Relaxed structures from a DFT study of these cases:
- the reaction C6H9* + H2 → hexyne + H* at a full inhibitor layer of 3-hexyne (bound by hexyne → C6H9* + ½ H2; 3.4 per nm²) on bare W(110)
- H2 adsorbed on a full inhibitor layer of 3-hexyne (bound by hexyne → C6H9* + ½ H2; 3.4 per nm²) on bare W(110)

They can include metastable forms and reference structures, such as a clean host or a free molecule. Learned potentials proposed many of the starting structures, and made any amorphous part.

A slab (C30H47W84), relaxed in r2SCAN+rVV10 with the first 42 atoms held:
161
Lattice="12.9382 0 0 -5.9863 11.47 0 0 0 27.5" pbc="T T F"
W 3.862 0.273 6
W 11.586 0.819 6
W 6.373 1.365 6
W 1.159 1.912 6
W 8.883 2.458 6
W 3.669 3.004 6
W -1.545 3.55 6
W 6.179 4.096 6
W 0.965 4.643 6
W 8.69 5.189 6
W 3.476 5.735 6
W -1.738 6.281 6
W 5.986 6.827 6
W 0.772 7.374 6
W 8.497 7.92 6
W 3.283 8.466 6
W -1.931 9.012 6
W 5.793 9.558 6
W 0.579 10.104 6
W -4.635 10.651 6
W 3.09 11.197 6
W 0 0 8.235
W 7.724 0.546 8.235
W 2.51 1.092 8.235
W 10.235 1.639 8.235
W 5.021 2.185 8.235
W -0.193 2.731 8.235
W 7.531 3.277 8.235
W 2.317 3.823 8.235
W 10.042 4.37 8.235
W 4.828 4.916 8.235
W -0.386 5.462 8.235
W 7.338 6.008 8.235
W 2.124 6.554 8.235
W -3.09 7.101 8.235
W 4.635 7.647 8.235
W -0.579 8.193 8.235
W 7.145 8.739 8.235
W 1.931 9.285 8.235
W -3.283 9.832 8.235
W 4.441 10.378 8.235
W -0.772 10.924 8.235
W 8.516 7.92 10.445
W -4.634 10.657 10.445
W 3.868 0.284 10.456
W 11.561 0.799 10.499
W 6.363 1.362 10.473
W 1.14 1.924 10.467
W 8.882 2.433 10.461
W 3.67 3.014 10.461
W -1.545 3.556 10.474
W 6.169 4.083 10.486
W 0.972 4.654 10.489
W 8.688 5.173 10.463
W 3.477 5.734 10.466
W -1.734 6.295 10.453
W 5.991 6.821 10.482
W 0.777 7.373 10.469
W 3.305 8.47 10.515
W -1.926 9.028 10.484
W 5.811 9.563 10.467
W 0.582 10.097 10.479
W 3.07 11.184 10.485
W 2.502 1.102 12.625
W 10.036 4.371 12.596
W 7.36 6.007 12.641
W -3.099 7.067 12.632
W 7.125 8.739 12.622
W -3.304 9.825 12.644
W 0.042 0.042 12.724
W 7.73 0.53 12.666
W 10.196 1.677 12.664
W -0.217 2.739 12.665
W 7.546 3.28 12.659
W 2.32 3.848 12.67
W 4.84 4.934 12.676
W -0.417 5.448 12.67
W 2.159 6.58 12.742
W 4.655 7.649 12.685
W -0.586 8.182 12.663
W -0.776 10.971 12.73
W 5 2.181 12.75
W 1.879 9.272 12.759
W 4.456 10.382 12.77
C -1.581 9.536 14.108
C 5.874 3.533 14.178
C 0.6 3.988 14.212
C 6.653 4.72 14.231
C 1.219 5.269 14.161
C -2.37 8.362 14.178
C 6.194 10.143 14.156
C 2.823 10.581 14.224
C 9.388 0.415 14.255
C 5.545 8.882 14.258
H 2.214 0.932 14.429
H 2.689 1.674 14.361
C -0.909 10.493 14.941
C 5.211 2.541 14.991
C 1.789 6.312 14.981
C 6.804 11.164 14.971
H 2.947 8.668 15.102
C 2.315 9.547 15.074
H 0.082 10.152 15.168
H -0.166 2.314 15.312
H 3.374 3.594 15.348
H 7.562 6.305 15.349
H -3.243 6.751 15.29
H 1.071 7.082 15.251
H -4.186 10.315 15.327
H 12.082 0.372 15.436
H 5.871 1.794 15.422
H 10.519 1.867 15.366
H 8.108 2.524 15.513
C 0.263 3.302 15.528
C 7.296 5.252 15.512
C -2.765 7.72 15.499
C 9.739 1.115 15.563
H 8.261 4.74 15.608
H 4.736 7.385 15.553
C 5.427 8.227 15.627
H 3.686 5.591 15.734
H 3.522 0.24 15.791
H 6.403 7.776 15.827
C 4.072 2.953 15.891
H -1.583 4.377 15.855
H -0.824 6.908 15.925
C -4.981 10.825 15.876
H -3.538 8.336 15.974
H 1.202 3.098 16.058
C 2.754 6.022 16.099
C -1.603 11.134 16.105
C 8.563 1.826 16.218
H 1.432 0.259 16.319
H 10.178 0.391 16.257
H 3.517 2.095 16.266
C -0.685 4.093 16.415
C -1.59 7.495 16.434
C 1.675 9.767 16.43
H 7.792 1.123 16.535
H 4.287 9.838 16.518
H 1.157 10.718 16.531
H 2.988 6.94 16.643
H 5.055 0.326 16.653
H -1.143 8.44 16.74
H 0.972 8.97 16.681
H -5.272 10.171 16.708
H 4.411 3.514 16.768
H -0.211 5.007 16.773
C 6.527 5.109 16.816
H 2.333 5.317 16.83
H 5.532 5.551 16.758
C 5.048 9.12 16.803
H -1.965 10.38 16.818
H 8.896 2.387 17.096
H 6.42 4.057 17.083
H 2.451 9.749 17.205
H 5.902 9.678 17.18
H -0.989 3.502 17.282
H -1.899 6.949 17.328
H 7.071 5.609 17.622
H 4.658 8.517 17.626

A slab (C30H47W84), relaxed in r2SCAN+rVV10 with the first 42 atoms held:
161
Lattice="12.9382 0 0 -5.9863 11.47 0 0 0 27.5" pbc="T T F"
W 3.862 0.273 6
W 11.586 0.819 6
W 6.373 1.365 6
W 1.159 1.912 6
W 8.883 2.458 6
W 3.669 3.004 6
W -1.545 3.55 6
W 6.179 4.096 6
W 0.965 4.643 6
W 8.69 5.189 6
W 3.476 5.735 6
W -1.738 6.281 6
W 5.986 6.827 6
W 0.772 7.374 6
W 8.497 7.92 6
W 3.283 8.466 6
W -1.931 9.012 6
W 5.793 9.558 6
W 0.579 10.104 6
W -4.635 10.651 6
W 3.09 11.197 6
W 0 0 8.235
W 7.724 0.546 8.235
W 2.51 1.092 8.235
W 10.235 1.639 8.235
W 5.021 2.185 8.235
W -0.193 2.731 8.235
W 7.531 3.277 8.235
W 2.317 3.823 8.235
W 10.042 4.37 8.235
W 4.828 4.916 8.235
W -0.386 5.462 8.235
W 7.338 6.008 8.235
W 2.124 6.554 8.235
W -3.09 7.101 8.235
W 4.635 7.647 8.235
W -0.579 8.193 8.235
W 7.145 8.739 8.235
W 1.931 9.285 8.235
W -3.283 9.832 8.235
W 4.441 10.378 8.235
W -0.772 10.924 8.235
W -1.736 6.29 10.444
W 8.515 7.92 10.444
W -4.643 10.648 10.447
W 3.852 0.29 10.485
W 11.563 0.796 10.497
W 6.36 1.362 10.477
W 1.153 1.919 10.486
W 8.885 2.434 10.454
W 3.67 3.022 10.463
W -1.539 3.551 10.47
W 6.17 4.083 10.485
W 0.976 4.651 10.489
W 8.691 5.171 10.458
W 3.476 5.733 10.467
W 5.988 6.822 10.479
W 0.78 7.372 10.462
W 3.3 8.47 10.518
W -1.925 9.023 10.475
W 5.808 9.561 10.469
W 0.575 10.096 10.476
W 3.066 11.184 10.481
W 2.497 1.107 12.624
W 10.044 4.367 12.59
W 7.359 6.008 12.631
W -3.102 7.053 12.63
W -0.599 8.173 12.644
W 7.105 8.727 12.622
W -3.298 9.78 12.641
W 0.044 0.041 12.747
W 7.735 0.533 12.661
W 10.207 1.676 12.654
W -0.209 2.738 12.674
W 7.559 3.279 12.65
W 2.318 3.83 12.69
W 4.837 4.945 12.677
W -0.414 5.449 12.652
W 2.156 6.582 12.744
W 4.646 7.644 12.695
W 4.997 2.199 12.764
W 1.863 9.274 12.756
W 4.452 10.378 12.77
W -0.751 10.935 12.753
H 4.145 0.839 13.682
H -4.154 11.197 13.695
C -1.599 9.482 14.109
C 9.383 0.424 14.246
C 5.907 3.539 14.174
C 0.526 4.039 14.223
C 6.661 4.74 14.224
C 1.257 5.257 14.167
C -2.367 8.297 14.201
C 6.109 10.166 14.175
C 2.826 10.586 14.203
C 5.551 8.856 14.277
C 5.269 2.555 14.993
C 1.812 6.323 14.971
C -0.914 10.416 14.954
C 6.754 11.145 15.006
H 2.938 8.702 15.138
C 2.322 9.591 15.091
H -0.81 2.726 15.232
H 0.043 10.015 15.232
H 3.409 3.56 15.331
H 1.085 7.067 15.285
H 12.092 0.44 15.419
H 5.92 1.778 15.382
H 10.545 1.773 15.446
H 7.503 6.315 15.404
H -3.315 6.78 15.382
H 8.188 2.585 15.506
C -0.083 3.5 15.51
C 7.29 5.247 15.523
C -2.705 7.676 15.549
H -4.416 10.009 15.475
C 9.716 1.07 15.586
H 8.275 4.773 15.593
H 3.733 5.567 15.604
H 5.188 7.203 15.608
H 3.435 0.103 15.724
C 5.615 8.205 15.66
H -0.882 6.563 15.805
H 6.688 8.058 15.827
C 4.094 2.897 15.86
H 1.451 2.108 16.043
H -0.68 4.307 15.954
C 2.864 6.078 16.019
C -5.105 10.706 15.959
H 3.535 2.008 16.131
H -3.337 8.374 16.11
C -1.652 11.076 16.081
C 8.568 1.847 16.215
H 1.462 0.081 16.324
H 10.076 0.297 16.273
H 3.197 7.025 16.445
C -1.477 7.292 16.358
C 1.733 9.926 16.444
H 1.108 10.815 16.446
H 7.742 1.197 16.497
C 0.876 2.899 16.52
H 4.951 0.341 16.599
H -0.846 8.161 16.552
H 4.388 3.393 16.792
C 6.537 5.015 16.826
H 5.524 5.415 16.797
H 1.147 9.096 16.85
H 5.233 10.027 16.788
H 7.414 10.202 16.838
H -1.966 10.334 16.828
H 1.575 3.636 16.914
H 2.487 5.475 16.854
C 5.054 8.954 16.863
H 6.475 3.95 17.049
H 3.986 8.802 16.98
H 8.91 2.372 17.111
H 2.542 10.121 17.158
H -1.762 6.85 17.316
H 0.322 2.467 17.357
H 7.069 5.502 17.647
H 5.537 8.595 17.776

A slab (C30H45W84), relaxed in r2SCAN+rVV10 with the first 42 atoms held:
159
Lattice="12.9382 0 0 -5.9863 11.47 0 0 0 27.5" pbc="T T F"
W 3.862 0.273 6
W 11.586 0.819 6
W 6.373 1.365 6
W 1.159 1.912 6
W 8.883 2.458 6
W 3.669 3.004 6
W -1.545 3.55 6
W 6.179 4.096 6
W 0.965 4.643 6
W 8.69 5.189 6
W 3.476 5.735 6
W -1.738 6.281 6
W 5.986 6.827 6
W 0.772 7.374 6
W 8.497 7.92 6
W 3.283 8.466 6
W -1.931 9.012 6
W 5.793 9.558 6
W 0.579 10.104 6
W -4.635 10.651 6
W 3.09 11.197 6
W 0 0 8.235
W 7.724 0.546 8.235
W 2.51 1.092 8.235
W 10.235 1.639 8.235
W 5.021 2.185 8.235
W -0.193 2.731 8.235
W 7.531 3.277 8.235
W 2.317 3.823 8.235
W 10.042 4.37 8.235
W 4.828 4.916 8.235
W -0.386 5.462 8.235
W 7.338 6.008 8.235
W 2.124 6.554 8.235
W -3.09 7.101 8.235
W 4.635 7.647 8.235
W -0.579 8.193 8.235
W 7.145 8.739 8.235
W 1.931 9.285 8.235
W -3.283 9.832 8.235
W 4.441 10.378 8.235
W -0.772 10.924 8.235
W 8.517 7.916 10.444
W -4.638 10.645 10.434
W 3.85 0.293 10.476
W 11.562 0.8 10.497
W 6.364 1.361 10.47
W 1.155 1.917 10.485
W 8.882 2.434 10.461
W 3.672 3.027 10.454
W -1.541 3.553 10.475
W 6.172 4.084 10.483
W 0.973 4.654 10.492
W 8.689 5.172 10.463
W 3.473 5.74 10.464
W -1.734 6.293 10.453
W 5.991 6.823 10.482
W 0.777 7.374 10.473
W 3.303 8.472 10.515
W -1.924 9.026 10.484
W 5.81 9.561 10.464
W 0.577 10.1 10.479
W 3.071 11.185 10.485
W 2.518 1.098 12.616
W 10.037 4.367 12.597
W 7.36 6.003 12.644
W -3.098 7.064 12.63
W 7.125 8.736 12.621
W -3.307 9.84 12.634
W 0.059 0.038 12.705
W 7.735 0.527 12.666
W 10.202 1.679 12.663
W 4.98 2.184 12.733
W -0.204 2.736 12.68
W 7.544 3.278 12.657
W 2.331 3.826 12.676
W 4.841 4.944 12.667
W -0.42 5.446 12.671
W 2.161 6.579 12.741
W 4.658 7.657 12.688
W -0.584 8.18 12.666
W -0.767 10.972 12.742
W 1.881 9.274 12.763
W 4.463 10.386 12.769
C -1.617 9.548 14.095
C 5.838 3.537 14.162
C 0.597 3.994 14.221
C 6.636 4.713 14.227
C 1.227 5.268 14.16
C -2.38 8.358 14.174
C 6.226 10.154 14.152
C 2.834 10.582 14.225
C 9.393 0.419 14.253
C 5.553 8.904 14.259
C -0.914 10.484 14.934
C 6.818 11.212 14.938
C 5.147 2.545 14.956
C 1.779 6.32 14.98
H 2.957 8.672 15.105
C 2.325 9.55 15.075
H 1.05 7.085 15.235
H 0.039 10.079 15.215
H -0.189 2.346 15.346
H 3.376 3.707 15.253
H -3.239 6.754 15.308
H -4.182 10.362 15.319
H 12.078 0.41 15.392
H 5.793 1.807 15.42
H 10.494 1.896 15.363
H 7.529 6.275 15.395
H 8.07 2.505 15.494
C 0.241 3.336 15.548
C 7.256 5.22 15.53
C -2.782 7.736 15.503
C 9.728 1.129 15.559
H 8.216 4.702 15.637
H 4.686 7.444 15.562
C 5.422 8.249 15.625
H 3.535 0.306 15.663
C 3.951 2.946 15.784
H -1.607 4.422 15.832
H 3.674 5.629 15.768
H 6.376 7.748 15.811
C -4.931 10.974 15.825
H 3.281 2.109 15.967
H -0.822 6.99 15.972
H -3.573 8.349 15.952
H 1.524 0.454 16.088
H 1.173 3.141 16.092
C 2.731 6.05 16.115
C -1.633 11.181 16.05
C 8.535 1.82 16.206
H 10.179 0.417 16.258
C -0.714 4.149 16.406
C 1.689 9.775 16.432
H 7.776 1.104 16.521
C -1.617 7.556 16.462
H 1.146 10.712 16.522
H 5.017 0.372 16.61
H 4.329 9.871 16.555
H -0.241 5.07 16.748
H 5.467 5.516 16.738
H 2.946 6.975 16.655
H 1.009 8.962 16.699
H 4.229 3.362 16.761
C 6.449 5.048 16.807
H 2.309 5.345 16.844
H -1.207 8.517 16.769
C 5.111 9.16 16.805
H -5.191 10.473 16.768
H -2.057 10.465 16.768
H 6.306 3.991 17.029
H 8.852 2.392 17.082
H 5.987 9.726 17.114
H 2.47 9.789 17.201
H -1.027 3.579 17.284
H -1.925 7.007 17.354
H 6.981 5.503 17.646
H 4.775 8.569 17.661

A slab (C24H37W84), relaxed in r2SCAN+rVV10 with the first 42 atoms held:
145
Lattice="12.9382 0 0 -5.9863 11.47 0 0 0 27.5" pbc="T T F"
W 3.862 0.273 6
W 11.586 0.819 6
W 6.373 1.365 6
W 1.159 1.912 6
W 8.883 2.458 6
W 3.669 3.004 6
W -1.545 3.55 6
W 6.179 4.096 6
W 0.965 4.643 6
W 8.69 5.189 6
W 3.476 5.735 6
W -1.738 6.281 6
W 5.986 6.827 6
W 0.772 7.374 6
W 8.497 7.92 6
W 3.283 8.466 6
W -1.931 9.012 6
W 5.793 9.558 6
W 0.579 10.104 6
W -4.635 10.651 6
W 3.09 11.197 6
W 0 0 8.235
W 7.724 0.546 8.235
W 2.51 1.092 8.235
W 10.235 1.639 8.235
W 5.021 2.185 8.235
W -0.193 2.731 8.235
W 7.531 3.277 8.235
W 2.317 3.823 8.235
W 10.042 4.37 8.235
W 4.828 4.916 8.235
W -0.386 5.462 8.235
W 7.338 6.008 8.235
W 2.124 6.554 8.235
W -3.09 7.101 8.235
W 4.635 7.647 8.235
W -0.579 8.193 8.235
W 7.145 8.739 8.235
W 1.931 9.285 8.235
W -3.283 9.832 8.235
W 4.441 10.378 8.235
W -0.772 10.924 8.235
W 5.804 9.553 10.444
W -4.643 10.661 10.444
W 3.857 0.283 10.49
W 11.581 0.812 10.478
W 6.371 1.361 10.485
W 1.165 1.926 10.476
W 8.883 2.439 10.457
W 3.681 3.013 10.457
W -1.538 3.561 10.476
W 6.175 4.084 10.496
W 0.971 4.655 10.487
W 8.687 5.176 10.47
W 3.475 5.724 10.458
W -1.738 6.297 10.457
W 5.982 6.816 10.475
W 0.777 7.375 10.469
W 8.502 7.929 10.474
W 3.291 8.462 10.49
W -1.926 9.023 10.487
W 0.581 10.101 10.48
W 3.078 11.188 10.493
W 0.05 0.006 12.606
W 2.48 1.066 12.614
W 10.046 4.368 12.601
W -3.087 7.061 12.647
W 4.649 7.656 12.62
W 7.09 8.746 12.604
W 7.726 0.542 12.695
W 10.212 1.67 12.653
W -0.195 2.718 12.678
W 7.555 3.291 12.669
W 2.319 3.852 12.676
W 4.846 4.947 12.68
W -0.401 5.444 12.673
W 7.341 6.033 12.667
W 2.156 6.581 12.723
W -0.592 8.192 12.669
W -3.35 9.839 12.67
W 4.502 10.376 12.67
W 5.011 2.181 12.774
W 1.903 9.277 12.765
W -0.78 10.965 12.752
H 3.236 2.432 13.664
C -1.568 9.522 14.118
C 9.495 0.386 14.214
C 5.915 3.53 14.203
C 0.615 4.007 14.22
C 1.284 5.264 14.173
C -2.395 8.372 14.178
C 2.914 10.564 14.175
C 6.635 4.751 14.251
C 5.262 2.531 15.013
C 1.854 6.331 14.962
C 2.447 9.521 15.04
C -1.071 10.55 14.981
H 3.138 8.688 15.096
H 10.725 1.773 15.296
H -0.099 2.305 15.319
H -3.302 6.796 15.315
H 1.122 7.064 15.293
H 5.914 1.764 15.424
H 7.319 6.419 15.417
H -0.082 10.343 15.356
H 3.073 0.062 15.54
C 9.935 1.039 15.519
C 0.303 3.308 15.535
H 3.566 3.762 15.463
C 7.214 5.332 15.545
H 3.859 5.721 15.479
C -2.799 7.755 15.507
H 8.371 2.52 15.628
H 8.237 4.946 15.628
C 4.098 2.917 15.896
H -1.576 4.324 15.881
H -0.868 6.914 15.928
H 3.381 2.107 16.002
C 2.973 6.144 15.953
H -3.558 8.398 15.968
C -2.005 11.136 16.003
H 10.411 0.272 16.142
H 1.252 3.128 16.054
C 8.824 1.761 16.272
C -0.662 4.07 16.429
H 3.261 7.107 16.382
C -1.619 7.524 16.435
C 1.808 9.763 16.387
H 1.264 10.703 16.453
H 4.459 0.458 16.577
H 8.036 1.078 16.588
H -1.15 8.468 16.716
H 1.131 8.954 16.673
H -2.32 10.367 16.722
H -0.211 4.999 16.779
C 6.471 5.044 16.842
H 5.442 5.4 16.813
H 2.688 5.491 16.79
H 4.422 3.207 16.901
H 6.46 3.974 17.049
H 9.222 2.257 17.16
H 2.596 9.802 17.15
H -0.935 3.472 17.301
H -1.926 7.003 17.344
H 6.978 5.544 17.67

A molecule (C6H10), relaxed in r2SCAN+rVV10:
16
C6H10
C 1.475 2.519 0.173
C 0.736 1.727 -0.91
C -0.013 0.602 -0.374
C -0.625 -0.318 0.107
C -1.343 -1.457 0.656
C -0.859 -2.794 0.085
H 2.026 3.35 -0.269
H 2.18 1.879 0.703
H 0.771 2.92 0.903
H 0.054 2.391 -1.451
H -1.234 -1.461 1.745
H -2.413 -1.339 0.459
H -1.42 -3.621 0.522
H 0.199 -2.942 0.3
H -0.99 -2.819 -0.996
H 1.454 1.362 -1.652
